Relaxed structures from a DFT study of these cases:
- a Si dangling bond (backed by three Si, a centre of the Pb family) with added H near the interface of SiO2 on Si0.75Ge0.25(110) strained to Si
- a Si dangling bond (backed by three Si, a centre of the Pb family) near the interface of SiO2 on Si0.75Ge0.25(110) strained to Si

They can include metastable forms and reference structures, such as a clean host or a free molecule. Learned potentials proposed many of the starting structures, and made any amorphous part.

A periodic cell (Ge24H7O73Si128, net moment 1 μB), relaxed in r2SCAN:
232
Lattice="10.8886 0 0 0 11.5491 0 -0.1192 0.8476 31.2664" pbc="T T T"
Si 1.51 4.1 0.539
Si 1.492 0.325 0.607
Si 7.934 2.163 0.625
Si 7.968 6.078 0.625
Si 1.463 7.903 0.642
Si 2.863 6.041 0.671
Si 2.727 9.885 0.684
Si 6.634 0.216 0.843
Si 2.898 2.205 0.763
Si 6.683 4.136 0.828
Si 6.715 8.037 0.835
Si 8.077 9.937 0.798
Si 9.498 2.205 2.445
Si 0.022 4.122 2.449
Si 0.006 0.306 2.496
Si 9.497 6.025 2.456
Ge 0.017 7.952 2.56
Si 9.542 9.926 2.612
Si 4.027 6.05 2.705
Si 3.991 9.906 2.67
Si 5.348 0.249 2.771
Si 4.045 2.182 2.778
Ge 5.4 4.123 2.8
Ge 5.396 7.995 2.785
Si 1.24 0.273 4.531
Si 8.162 2.198 4.453
Si 1.287 4.158 4.484
Si 8.198 6.042 4.482
Si 6.789 0.294 4.603
Ge 2.617 2.2 4.638
Si 6.852 4.13 4.648
Si 2.668 6.047 4.597
Si 1.296 7.942 4.598
Ge 2.641 9.9 4.607
Ge 8.184 9.906 4.592
Si 6.825 7.947 4.662
Si 10.845 0.247 6.493
Si 5.464 0.265 6.545
Ge 9.46 2.17 6.473
Ge -0.017 4.147 6.49
Si 4.081 6.045 6.5
Si 9.493 6.078 6.452
Si 10.853 7.971 6.533
Si 4.092 9.909 6.52
Ge 4.077 2.211 6.586
Si 5.472 4.147 6.55
Si 5.436 7.973 6.563
Si 9.512 9.888 6.568
Ge 8.133 6.052 8.418
Si 2.723 9.904 8.426
Ge 1.334 0.291 8.457
Si 6.78 0.25 8.487
Si 2.701 2.233 8.526
Si 8.119 2.18 8.468
Si 1.339 4.122 8.478
Si 6.773 4.096 8.492
Ge 2.722 6.069 8.472
Si 1.333 8.013 8.451
Si 6.768 8 8.511
Si 8.154 9.897 8.49
Si 9.488 2.187 10.392
Si -0.01 4.09 10.409
Si 4.09 6.077 10.431
Ge 9.553 6.072 10.399
Si 0.034 8.03 10.431
H 2.898 8.473 10.445
Si 9.515 9.9 10.413
Si -0.032 11.82 10.437
Ge 5.382 11.778 10.442
Si 4.003 2.177 10.466
Ge 5.412 4.1 10.458
Si 5.486 7.952 10.479
Si 3.932 9.707 10.47
Si 8.124 2.179 12.318
Si 2.678 2.196 12.401
Si 1.323 4.114 12.353
Si 6.781 4.086 12.413
Ge 8.146 6.041 12.391
Ge 2.683 6.08 12.356
Si 1.304 8.033 12.432
Si 6.765 7.985 12.448
Ge 8.172 9.896 12.393
Si 1.336 11.823 12.37
Si 6.763 11.815 12.401
Si 2.693 9.923 12.489
Si 4.057 2.172 14.311
Ge 9.513 2.213 14.257
Si 0.011 4.145 14.3
Si 5.428 4.072 14.338
Ge 4.1 6.065 14.34
Si 9.526 6.05 14.324
Si 5.423 11.829 14.335
Si -0.037 7.969 14.372
Si 5.428 8.032 14.401
Si 4.04 9.927 14.429
Si 9.486 9.861 14.387
Ge 0.011 11.78 14.362
Si 1.456 4.095 16.163
Ge 8.075 6.048 16.213
Si 2.779 2.166 16.271
Ge 8.203 2.195 16.283
Si 6.735 4.088 16.281
Si 2.727 6.032 16.274
Si 8.079 9.908 16.272
Si 1.352 11.848 16.348
Si 6.759 11.829 16.267
Ge 1.302 7.967 16.378
Si 6.694 8.016 16.396
Si 2.706 9.919 16.404
Si 0.189 4.192 18.082
Si 9.516 5.937 18.07
Si 4.109 2.177 18.227
Si 9.667 2.324 18.194
Si 4.031 5.99 18.216
Si 9.411 9.967 18.182
Si 5.452 11.797 18.223
Si 5.437 4.106 18.252
Si 10.664 7.971 18.268
Si -0.033 11.809 18.276
Si 5.291 7.943 18.373
Si 4.004 9.971 18.4
H 3.18 2.161 19.398
O 8.623 2.749 19.4
O 8.598 5.503 19.376
O 1.047 4.338 19.501
O 6.439 11.739 19.543
O 6.381 4.106 19.613
O 3.096 6.001 19.571
O 8.524 10.101 19.572
O 0.861 11.578 19.641
O 6.107 7.673 19.803
O 3.137 10.271 19.784
Si 7.961 4.126 19.952
Si 1.911 5.342 20.442
Si 0.278 7.924 20.55
Si 7.426 10.864 20.473
Si 1.779 10.646 20.6
O 1.006 6.545 21.03
O 1.083 9.252 21.023
H 9.844 7.965 21.202
Si 6.11 8.194 21.33
O 6.643 9.722 21.313
O 8.272 4.125 21.512
O 8.093 11.896 21.522
O 2.517 4.514 21.678
O 4.628 8.218 21.999
O 1.977 11.468 21.966
O 6.99 7.218 22.3
O 3.124 2.107 22.601
O 4.971 3.996 22.587
Si 3.376 3.698 22.747
Si 7.715 0.842 23.015
O 6.623 2.024 23.016
Si 8.74 4.607 22.961
O 9.195 6.169 23.021
Si 2.107 0.987 23.17
O 9.989 3.73 23.46
Si 8.107 7.282 23.49
O 0.731 1.701 23.643
Si 6.101 3.425 23.616
Si 4.448 8.341 23.606
O 8.422 8.876 23.664
O 9.053 1.284 23.776
O 7.388 4.381 23.848
O 7.03 11.176 23.797
O 3.203 9.281 23.98
Si 10.232 2.299 24.182
O 4.129 6.866 24.217
O 5.822 8.935 24.243
O 2.948 4.068 24.274
Si 7.231 9.719 24.417
O 2.699 11.781 24.479
H 0.363 9.224 24.831
O 0.786 10.085 24.828
Si 2.386 10.267 24.974
O 5.352 3.278 25.056
O 7.827 6.858 25.051
Si 3.905 3.808 25.566
O 10.142 2.54 25.79
Si 3.62 6.704 25.751
O 2.016 6.966 25.847
O 7.588 9.923 25.981
O 10.298 7.167 26.11
O 9.086 4.891 26.331
O 4.012 5.241 26.322
Si 8.82 6.485 26.28
O 3.263 2.691 26.523
O 2.857 10.016 26.509
H 6.68 12.265 26.488
O 4.383 7.852 26.582
Si 0.812 7.039 26.921
Si 9.471 3.445 26.952
Si 6.766 10.898 27
O 5.3 10.29 27.193
Si 4.07 9.277 27.285
O 8.13 2.806 27.611
O 8.152 7.048 27.635
O 1.373 1.314 27.785
Si 2.649 2.285 27.947
O 0.879 5.759 27.877
O 1.013 8.308 27.887
O 10.475 3.589 28.217
O 7.474 10.887 28.454
O 9.863 12.037 28.541
O 2.175 3.633 28.72
O 9.682 9.435 28.702
O 3.738 1.487 28.845
Si 0.793 4.468 28.822
O 3.85 8.886 28.844
O 7.38 4.959 28.914
Si 7.453 3.36 28.977
Si 7.432 6.557 28.988
Si 0.536 12.132 28.954
O 5.93 2.844 29.062
O 5.927 7.157 29.075
Si 0.356 9.189 29.053
O 1.11 10.623 29.123
Si 8.934 10.82 29.09
Si 4.768 7.994 29.845
Si 4.804 2.068 29.911
O 8.307 2.916 30.296
O 8.324 6.983 30.287
O 0.657 1.342 30.383
O 0.55 4.879 30.368
O 0.475 8.518 30.517
O 3.79 6.98 30.649
O 8.873 10.91 30.698
O 5.524 0.908 30.776
H 3.548 10.75 30.808
O 4.005 3.057 30.912
O 5.513 9.008 30.858
H 5.59 5.032 30.977

A periodic cell (Ge24H7O73Si128, charge -1), relaxed in r2SCAN:
232
Lattice="10.8886 0 0 0 11.5491 0 -0.1192 0.8476 31.2664" pbc="T T T"
Si 1.509 4.102 0.548
Si 1.492 0.325 0.617
Si 7.936 2.164 0.632
Si 7.969 6.08 0.631
Si 1.465 7.904 0.644
Si 2.865 6.041 0.677
Si 2.73 9.886 0.697
Si 6.633 0.219 0.849
Si 2.898 2.206 0.772
Si 6.683 4.137 0.835
Si 6.714 8.038 0.842
Si 8.076 9.938 0.806
Si 9.5 2.205 2.45
Si 0.007 0.304 2.502
Si 0.02 4.125 2.454
Si 9.496 6.028 2.461
Ge 0.017 7.955 2.555
Si 9.54 9.928 2.62
Si 4.029 6.05 2.709
Si 3.989 9.908 2.687
Si 5.35 0.251 2.778
Si 4.041 2.182 2.787
Ge 5.401 4.122 2.807
Ge 5.397 7.998 2.792
Si 1.237 0.271 4.54
Si 8.169 2.196 4.461
Si 1.281 4.162 4.491
Si 8.199 6.042 4.491
Si 6.79 0.296 4.612
Ge 2.61 2.202 4.647
Si 2.666 6.048 4.6
Si 1.298 7.947 4.591
Ge 2.649 9.904 4.631
Ge 8.185 9.905 4.605
Si 6.859 4.127 4.652
Si 6.824 7.946 4.672
Si 10.85 0.248 6.509
Si 5.458 0.271 6.549
Ge 9.465 2.173 6.483
Ge -0.022 4.156 6.499
Si 4.089 6.039 6.495
Si 9.479 6.084 6.47
Si 10.855 7.966 6.518
Ge 4.073 2.218 6.594
Si 5.48 4.148 6.554
Si 5.429 7.976 6.567
Si 4.088 9.913 6.558
Si 9.512 9.888 6.585
Si 1.361 7.974 8.4
Ge 1.337 0.258 8.473
Si 6.783 0.276 8.484
Si 2.688 2.215 8.531
Si 8.122 2.2 8.474
Si 1.324 4.103 8.494
Si 6.785 4.121 8.494
Ge 2.722 6.03 8.458
Ge 8.157 6.069 8.466
Si 6.747 7.991 8.518
Si 2.735 9.866 8.49
Si 8.12 9.898 8.492
Si 10.834 0.293 10.435
Si 9.503 2.229 10.392
Si 10.84 4.157 10.409
Si 4.07 6.089 10.431
Ge 9.664 6.252 10.398
Si 0.251 8.346 10.433
H 1.236 9.645 10.446
Si 9.46 9.952 10.413
Ge 5.398 11.807 10.445
Si 4.008 2.2 10.465
Ge 5.415 4.127 10.458
Si 5.43 7.989 10.478
Si 4.023 9.855 10.468
Si 8.13 2.201 12.313
Si 1.307 4.094 12.337
Ge 8.168 6.059 12.338
Si 2.667 2.18 12.394
Si 6.794 4.112 12.41
Ge 2.678 6.044 12.37
Si 6.744 7.975 12.439
Si 2.707 9.89 12.43
Ge 8.137 9.897 12.393
Si 1.339 11.792 12.35
Si 6.77 11.843 12.405
Si 1.331 7.997 12.486
Ge 9.519 2.218 14.249
Si 4.053 2.178 14.302
Si 5.435 4.073 14.331
Si 0.005 4.156 14.292
Ge 4.109 6.061 14.342
Si 9.512 6.058 14.305
Ge 0.017 11.782 14.344
Si 5.422 11.837 14.333
Si -0.036 7.963 14.39
Si 5.425 8.036 14.396
Si 4.04 9.932 14.395
Si 9.488 9.862 14.372
Si 1.45 4.1 16.155
Ge 8.078 6.049 16.208
Si 2.772 2.169 16.26
Ge 8.21 2.195 16.277
Si 6.741 4.086 16.274
Si 2.727 6.032 16.272
Si 8.082 9.908 16.262
Si 1.351 11.846 16.337
Si 6.763 11.832 16.261
Ge 1.307 7.972 16.387
Si 6.695 8.016 16.387
Si 2.714 9.923 16.383
Si 0.189 4.195 18.076
Si 9.515 5.938 18.066
Si 4.107 2.178 18.214
Si 9.671 2.324 18.188
Si 5.439 4.104 18.239
Si 4.034 5.989 18.209
Si 9.41 9.97 18.174
Si 5.452 11.799 18.212
Si 10.664 7.973 18.27
Si -0.031 11.809 18.266
Si 5.292 7.945 18.36
Si 4.003 9.974 18.382
H 3.186 2.162 19.393
O 8.634 2.746 19.406
O 8.603 5.501 19.381
O 1.048 4.342 19.499
O 6.429 11.742 19.547
O 6.383 4.099 19.605
O 3.109 5.997 19.576
O 8.523 10.106 19.568
O 0.857 11.58 19.641
O 6.106 7.677 19.798
O 3.137 10.271 19.774
Si 7.962 4.122 19.944
Si 1.914 5.345 20.435
Si 0.278 7.927 20.545
Si 7.423 10.866 20.465
Si 1.78 10.646 20.589
O 1.013 6.55 21.029
O 1.085 9.254 21.025
H 9.853 7.966 21.217
Si 6.111 8.196 21.321
O 6.647 9.723 21.316
O 8.255 4.123 21.512
O 8.089 11.896 21.521
O 2.51 4.517 21.679
O 4.63 8.222 21.999
O 1.98 11.467 21.961
O 6.987 7.219 22.299
O 3.12 2.109 22.602
O 4.968 3.996 22.588
Si 3.372 3.7 22.743
Si 7.711 0.84 23.011
O 6.616 2.02 23.02
Si 8.733 4.603 22.954
O 9.191 6.164 23.021
Si 2.103 0.985 23.163
O 9.984 3.726 23.454
Si 8.105 7.28 23.486
O 0.726 1.697 23.641
Si 6.097 3.423 23.615
Si 4.45 8.342 23.604
O 8.424 8.873 23.663
O 9.047 1.282 23.778
O 7.028 11.174 23.798
O 7.386 4.376 23.851
O 3.206 9.282 23.982
Si 10.227 2.297 24.18
O 4.128 6.867 24.215
O 5.823 8.932 24.248
O 2.945 4.07 24.273
Si 7.233 9.716 24.415
O 2.696 11.782 24.476
H 0.37 9.219 24.819
O 0.788 10.081 24.831
O 7.825 6.857 25.048
Si 2.388 10.269 24.973
O 5.348 3.278 25.056
Si 3.901 3.808 25.565
Si 3.616 6.704 25.748
O 10.138 2.543 25.787
O 2.011 6.963 25.842
O 7.596 9.922 25.978
O 10.295 7.167 26.108
O 9.084 4.892 26.331
O 4.009 5.242 26.32
Si 8.816 6.486 26.28
O 3.259 2.692 26.521
O 2.862 10.023 26.508
H 6.686 12.262 26.488
O 4.376 7.853 26.581
Si 0.809 7.041 26.919
Si 9.469 3.447 26.953
Si 6.773 10.895 26.999
O 5.306 10.286 27.185
Si 4.072 9.279 27.285
O 8.13 2.807 27.613
O 8.149 7.05 27.634
O 1.371 1.32 27.787
Si 2.649 2.289 27.949
O 0.876 5.764 27.879
O 1.014 8.316 27.876
O 10.477 3.593 28.215
O 7.479 10.883 28.453
O 9.864 12.039 28.545
O 2.177 3.641 28.714
O 9.687 9.437 28.703
O 3.74 1.491 28.843
Si 0.793 4.473 28.826
O 3.853 8.89 28.844
O 7.379 4.961 28.904
Si 7.451 3.362 28.981
Si 7.429 6.559 28.99
Si 0.538 12.135 28.959
O 5.927 2.848 29.061
O 5.923 7.158 29.07
Si 0.363 9.192 29.05
O 1.115 10.626 29.114
Si 8.936 10.82 29.097
Si 4.768 7.995 29.849
Si 4.803 2.072 29.915
O 8.306 2.92 30.297
O 8.32 6.984 30.287
O 0.662 1.342 30.386
O 0.551 4.88 30.37
O 0.489 8.516 30.508
O 3.786 6.982 30.646
O 8.871 10.909 30.701
O 5.526 0.913 30.775
H 3.548 10.754 30.818
O 3.999 3.06 30.91
O 5.517 9.009 30.856
H 5.598 5.031 30.977

A periodic cell (Ge24H7O73Si128, net moment 1 μB), relaxed in r2SCAN:
232
Lattice="10.8886 0 0 0 11.5491 0 -0.1192 0.8476 31.2664" pbc="T T T"
Si 1.511 4.104 0.539
Si 1.494 0.329 0.609
Si 7.935 2.166 0.624
Si 7.969 6.082 0.624
Si 1.466 7.906 0.637
Si 2.865 6.043 0.67
Si 2.729 9.889 0.689
Si 6.635 0.22 0.843
Si 2.9 2.209 0.764
Si 6.685 4.139 0.828
Si 6.715 8.041 0.834
Si 8.078 9.941 0.798
Si 9.499 2.207 2.444
Si 0.022 4.125 2.447
Si 0.008 0.308 2.497
Si 9.498 6.029 2.454
Ge 0.017 7.957 2.551
Si 9.543 9.93 2.612
Si 4.031 6.052 2.703
Si 3.99 9.911 2.678
Si 5.35 0.253 2.772
Si 4.044 2.184 2.78
Ge 5.402 4.125 2.8
Ge 5.396 8 2.784
Si 1.239 0.274 4.535
Si 8.165 2.197 4.454
Si 1.284 4.162 4.482
Si 8.197 6.043 4.479
Si 6.789 0.296 4.605
Ge 2.614 2.204 4.64
Si 6.856 4.128 4.647
Si 2.668 6.048 4.593
Si 1.303 7.948 4.585
Ge 2.648 9.907 4.621
Ge 8.185 9.907 4.593
Si 6.826 7.948 4.66
Si 9.49 6.082 6.449
Si 10.851 0.246 6.503
Si 5.461 0.27 6.545
Ge 9.464 2.17 6.473
Ge -0.021 4.149 6.488
Si 4.086 6.044 6.49
Si 10.851 7.973 6.509
Si 4.091 9.91 6.543
Ge 4.075 2.215 6.587
Si 5.477 4.149 6.55
Si 5.434 7.976 6.557
Si 9.509 9.891 6.573
Ge 8.135 6.08 8.421
Si 1.351 7.97 8.402
Ge 1.339 0.252 8.467
Si 6.78 0.275 8.484
Si 2.698 2.208 8.529
Si 8.125 2.196 8.465
Si 1.334 4.096 8.473
Si 6.781 4.113 8.494
Ge 2.726 6.029 8.461
Si 6.739 8.009 8.516
Si 2.741 9.86 8.473
Si 8.127 9.904 8.484
Si 9.49 2.211 10.392
Si -0.004 4.106 10.408
Si 4.072 6.086 10.43
Ge 9.569 6.099 10.396
Si 0.115 8.17 10.434
H 1.185 9.374 10.441
Si 9.462 9.935 10.414
Ge 5.395 11.806 10.444
Si 10.84 11.831 10.436
Si 4.009 2.199 10.465
Ge 5.416 4.125 10.459
Si 5.426 7.988 10.477
Si 4.018 9.852 10.467
Si 8.133 2.199 12.321
Si 2.675 2.175 12.397
Si 1.318 4.092 12.356
Si 6.789 4.106 12.411
Ge 2.684 6.047 12.364
Ge 8.148 6.072 12.386
Si 6.736 7.995 12.439
Si 2.71 9.886 12.442
Ge 8.144 9.906 12.399
Si 1.338 11.791 12.36
Si 6.766 11.844 12.405
Si 1.32 7.996 12.484
Si 4.054 2.178 14.308
Ge 9.517 2.216 14.258
Si 5.432 4.077 14.337
Si 0.007 4.15 14.302
Ge 4.104 6.069 14.347
Si 9.523 6.059 14.325
Si 5.422 11.838 14.336
Si -0.038 7.972 14.4
Si 5.426 8.038 14.404
Si 4.04 9.931 14.405
Si 9.484 9.867 14.382
Ge 0.016 11.782 14.353
Si 1.452 4.101 16.164
Ge 8.075 6.052 16.215
Si 2.776 2.172 16.268
Ge 8.206 2.197 16.282
Si 6.737 4.089 16.281
Si 2.727 6.035 16.277
Si 8.08 9.912 16.27
Si 6.76 11.834 16.266
Si 1.352 11.851 16.344
Ge 1.31 7.976 16.396
Si 6.695 8.02 16.396
Si 2.714 9.928 16.391
Si 0.189 4.198 18.085
Si 9.516 5.942 18.072
Si 4.107 2.182 18.224
Si 9.669 2.328 18.194
Si 4.034 5.994 18.217
Si 9.411 9.973 18.182
Si 5.453 11.803 18.221
Si 5.437 4.109 18.252
Si 10.663 7.977 18.277
Si -0.032 11.814 18.274
Si 5.292 7.949 18.372
Si 4.006 9.978 18.392
H 3.18 2.165 19.396
O 8.624 2.753 19.4
O 8.595 5.507 19.376
O 1.048 4.345 19.503
O 6.437 11.747 19.544
O 6.381 4.107 19.614
O 3.098 6.007 19.572
O 8.522 10.108 19.57
O 0.86 11.583 19.64
O 6.107 7.681 19.802
O 3.135 10.275 19.773
Si 7.961 4.129 19.953
Si 1.913 5.348 20.444
Si 7.425 10.871 20.473
Si 0.279 7.932 20.558
Si 1.782 10.652 20.597
O 1.009 6.552 21.033
O 1.087 9.259 21.026
H 9.849 7.973 21.216
Si 6.111 8.2 21.329
O 6.644 9.729 21.313
O 8.272 4.129 21.513
O 8.094 11.902 21.521
O 2.52 4.52 21.679
O 4.629 8.224 21.998
O 1.984 11.476 21.962
O 6.991 7.224 22.299
O 3.128 2.114 22.601
O 4.975 4.003 22.589
Si 3.38 3.704 22.747
Si 7.717 0.848 23.014
O 6.624 2.029 23.017
Si 8.742 4.611 22.961
O 9.196 6.174 23.021
Si 2.111 0.993 23.168
O 9.993 3.736 23.459
Si 8.107 7.287 23.489
O 0.735 1.706 23.64
Si 6.103 3.429 23.617
Si 4.449 8.347 23.606
O 8.423 8.881 23.664
O 9.057 1.289 23.774
O 7.392 4.385 23.849
O 7.034 11.181 23.798
O 3.204 9.285 23.98
Si 10.235 2.304 24.181
O 4.132 6.871 24.216
O 5.823 8.942 24.243
O 2.951 4.074 24.275
Si 7.233 9.724 24.417
O 2.703 11.786 24.476
H 0.363 9.233 24.834
O 0.788 10.093 24.827
O 7.827 6.862 25.05
Si 2.388 10.274 24.973
O 5.354 3.282 25.056
Si 3.907 3.813 25.567
Si 3.622 6.708 25.75
O 10.144 2.545 25.788
O 2.017 6.967 25.845
O 7.59 9.927 25.981
O 10.3 7.171 26.108
O 9.087 4.895 26.33
O 4.016 5.247 26.322
Si 8.821 6.49 26.279
H 6.682 0.72 26.49
O 3.265 2.697 26.523
O 2.86 10.023 26.508
O 4.382 7.858 26.581
Si 0.813 7.044 26.919
Si 9.473 3.45 26.95
Si 6.768 10.902 27.001
O 5.302 10.294 27.195
Si 4.071 9.283 27.284
O 8.132 2.811 27.61
O 8.153 7.052 27.634
O 1.374 1.322 27.786
Si 2.651 2.292 27.947
O 0.88 5.767 27.879
O 1.016 8.317 27.88
O 10.477 3.595 28.216
O 7.476 10.89 28.455
O 9.864 12.043 28.543
O 2.178 3.64 28.719
O 9.686 9.44 28.701
O 3.739 1.493 28.845
Si 0.795 4.474 28.822
O 3.85 8.89 28.844
O 7.382 4.963 28.913
Si 7.455 3.364 28.977
Si 7.433 6.562 28.987
Si 0.361 9.195 29.049
Si 0.538 12.138 28.954
O 5.932 2.848 29.062
O 5.928 7.161 29.073
O 1.114 10.629 29.121
Si 8.937 10.824 29.091
Si 4.769 7.997 29.843
Si 4.806 2.073 29.911
O 8.309 2.92 30.295
O 8.324 6.988 30.286
O 0.66 1.346 30.384
O 0.551 4.882 30.368
O 0.484 8.52 30.51
O 3.791 6.983 30.648
O 8.876 10.913 30.699
O 5.525 0.912 30.775
H 3.556 10.756 30.817
O 4.007 3.062 30.913
O 5.515 9.012 30.856
H 5.592 5.035 30.977

A periodic cell (Ge24H7O73Si128, charge -1), relaxed in r2SCAN:
232
Lattice="10.8886 0 0 0 11.5491 0 -0.1192 0.8476 31.2664" pbc="T T T"
Si 1.51 4.104 0.542
Si 1.496 0.328 0.614
Si 7.939 2.163 0.629
Si 7.974 6.081 0.631
Si 2.868 6.044 0.67
Si 1.463 7.903 0.653
Si 2.726 9.884 0.7
Si 6.636 0.218 0.848
Si 2.902 2.209 0.765
Si 6.689 4.138 0.833
Si 6.718 8.039 0.842
Si 8.081 9.939 0.805
Si 9.5 2.206 2.448
Si 0.026 4.125 2.448
Si 0.014 0.31 2.502
Si 9.5 6.027 2.462
Ge 0.02 7.954 2.571
Si 9.549 9.931 2.615
Si 4.033 6.05 2.698
Si 3.989 9.906 2.687
Si 5.344 0.249 2.772
Si 4.047 2.187 2.779
Ge 5.407 4.126 2.804
Ge 5.4 7.999 2.79
Si 1.253 0.281 4.537
Si 8.151 2.188 4.451
Si 1.277 4.164 4.486
Si 8.206 6.049 4.492
Si 6.777 0.291 4.607
Ge 2.622 2.213 4.64
Si 2.675 6.045 4.588
Si 1.31 7.945 4.607
Ge 2.651 9.905 4.633
Ge 8.19 9.916 4.592
Si 6.86 4.133 4.654
Si 6.836 7.956 4.663
Si -0.022 0.253 6.502
Ge 9.448 2.152 6.46
Ge 10.855 4.118 6.486
Si 4.105 6.059 6.472
Si 9.511 6.078 6.452
Si -0.025 7.979 6.538
Si 5.464 0.264 6.561
Ge 4.075 2.21 6.595
Si 5.475 4.146 6.552
Si 5.455 7.985 6.566
Si 4.09 9.903 6.563
Si 9.534 9.898 6.56
Ge 2.692 6.083 8.382
Ge 8.145 6.073 8.415
Ge 1.367 0.291 8.461
Si 6.798 0.267 8.493
Si 2.716 2.247 8.546
Si 8.128 2.192 8.462
Si 1.343 4.124 8.473
Si 6.797 4.117 8.481
Si 1.334 8.022 8.467
Si 6.798 8.035 8.504
Si 2.744 9.884 8.501
Si 8.18 9.923 8.48
Si -0.016 0.288 10.435
Si 9.496 2.205 10.391
Si 0.018 4.09 10.416
Si 3.388 5.135 10.408
Ge 9.554 6.053 10.4
Si 0.021 8.018 10.43
Si 9.537 9.914 10.412
Ge 5.403 11.777 10.447
Si 4.038 2.184 10.467
Ge 5.477 4.068 10.455
H 4.784 6.784 10.466
Si 5.542 8.072 10.485
Si 4.039 9.841 10.469
Si 8.136 2.198 12.322
Si 2.689 2.208 12.389
Si 1.306 4.104 12.384
Si 6.802 4.113 12.422
Ge 2.642 6.076 12.426
Ge 8.157 6.067 12.395
Si 1.302 8.039 12.413
Si 2.713 9.905 12.416
Ge 8.208 9.931 12.405
Si 1.366 11.821 12.365
Si 6.786 11.836 12.397
Si 6.802 8.03 12.459
Si 4.058 2.172 14.302
Ge 9.498 2.196 14.275
Si -0.016 4.119 14.328
Si 5.429 4.076 14.332
Ge 4.125 6.083 14.348
Si 9.541 6.053 14.328
Si 5.427 11.83 14.321
Si -0.026 7.979 14.365
Si 5.449 8.048 14.397
Si 4.041 9.924 14.386
Si 9.511 9.874 14.399
Ge 0.036 11.787 14.356
Si 1.459 4.098 16.165
Ge 8.081 6.058 16.211
Si 2.789 2.173 16.27
Ge 8.187 2.181 16.291
Si 6.743 4.093 16.27
Si 2.738 6.031 16.272
Si 8.086 9.914 16.275
Si 6.744 11.82 16.268
Si 1.368 11.854 16.346
Ge 1.319 7.971 16.366
Si 6.699 8.025 16.398
Si 2.72 9.923 16.378
Si 0.199 4.198 18.081
Si 9.525 5.942 18.064
Si 4.117 2.182 18.226
Si 9.67 2.329 18.184
Si 5.447 4.11 18.24
Si 4.033 5.987 18.212
Si 9.421 9.973 18.178
Si 5.446 11.793 18.224
Si 10.676 7.977 18.256
Si -0.025 11.817 18.267
Si 5.291 7.944 18.365
Si 4.001 9.968 18.388
H 3.196 2.177 19.404
O 8.645 2.755 19.412
O 8.62 5.509 19.385
O 1.036 4.343 19.518
O 6.438 11.733 19.546
O 6.395 4.112 19.602
O 3.109 5.989 19.581
O 8.54 10.106 19.577
O 0.856 11.596 19.648
O 6.11 7.675 19.8
O 3.118 10.255 19.769
Si 7.972 4.131 19.946
Si 1.912 5.347 20.444
Si 0.277 7.929 20.537
Si 7.433 10.863 20.469
Si 1.771 10.649 20.591
O 1.019 6.561 21.032
O 1.06 9.266 21.03
H 9.841 7.954 21.189
Si 6.117 8.194 21.323
O 6.657 9.72 21.318
O 8.255 4.13 21.515
O 8.091 11.899 21.523
O 2.51 4.522 21.69
O 4.636 8.221 21.999
O 1.988 11.467 21.962
O 6.992 7.216 22.3
O 3.123 2.111 22.606
O 4.97 3.999 22.593
Si 3.374 3.703 22.749
Si 7.712 0.842 23.013
O 6.619 2.023 23.023
Si 8.737 4.605 22.958
O 9.198 6.166 23.024
Si 2.107 0.986 23.164
O 9.987 3.726 23.453
Si 8.11 7.281 23.487
O 0.728 1.696 23.639
Si 6.1 3.426 23.619
Si 4.455 8.341 23.604
O 8.428 8.875 23.661
O 9.049 1.282 23.78
O 7.029 11.175 23.797
O 7.391 4.378 23.855
O 3.213 9.283 23.98
Si 10.23 2.297 24.179
O 4.133 6.867 24.216
O 5.829 8.931 24.246
O 2.947 4.071 24.279
Si 7.238 9.717 24.413
O 2.697 11.782 24.477
H 0.377 9.211 24.814
O 0.791 10.076 24.823
O 7.831 6.861 25.05
Si 2.39 10.268 24.971
O 5.352 3.282 25.06
Si 3.904 3.81 25.57
O 10.143 2.543 25.787
Si 3.621 6.708 25.75
O 2.017 6.973 25.844
O 7.601 9.922 25.976
O 10.301 7.17 26.11
O 9.091 4.894 26.33
O 4.011 5.245 26.324
Si 8.822 6.488 26.281
H 6.701 0.718 26.483
O 3.264 2.691 26.524
O 2.86 10.019 26.507
O 4.385 7.856 26.58
Si 0.814 7.041 26.922
Si 9.472 3.447 26.952
Si 6.778 10.899 26.993
O 5.306 10.298 27.168
Si 4.078 9.285 27.28
O 8.131 2.809 27.609
O 8.153 7.05 27.635
O 1.375 1.313 27.786
Si 2.652 2.283 27.95
O 0.884 5.752 27.865
O 1.016 8.304 27.894
O 10.479 3.589 28.215
O 7.478 10.881 28.449
O 9.866 12.035 28.54
O 2.179 3.632 28.717
O 9.686 9.434 28.701
O 3.743 1.485 28.843
Si 0.797 4.468 28.821
O 3.865 8.902 28.84
O 7.38 4.961 28.904
Si 7.453 3.362 28.978
Si 7.432 6.559 28.99
Si 0.539 12.131 28.958
O 5.929 2.845 29.055
O 5.927 7.16 29.068
Si 0.359 9.188 29.059
O 1.114 10.622 29.118
Si 8.937 10.819 29.093
Si 4.772 7.999 29.845
Si 4.808 2.07 29.912
O 8.307 2.917 30.293
O 8.324 6.985 30.286
O 0.662 1.34 30.384
O 0.555 4.886 30.362
O 0.476 8.521 30.522
O 3.782 6.988 30.633
O 8.872 10.911 30.697
O 5.532 0.911 30.772
H 3.551 10.748 30.826
O 4.004 3.06 30.905
O 5.522 9.008 30.856
H 5.601 5.034 30.977
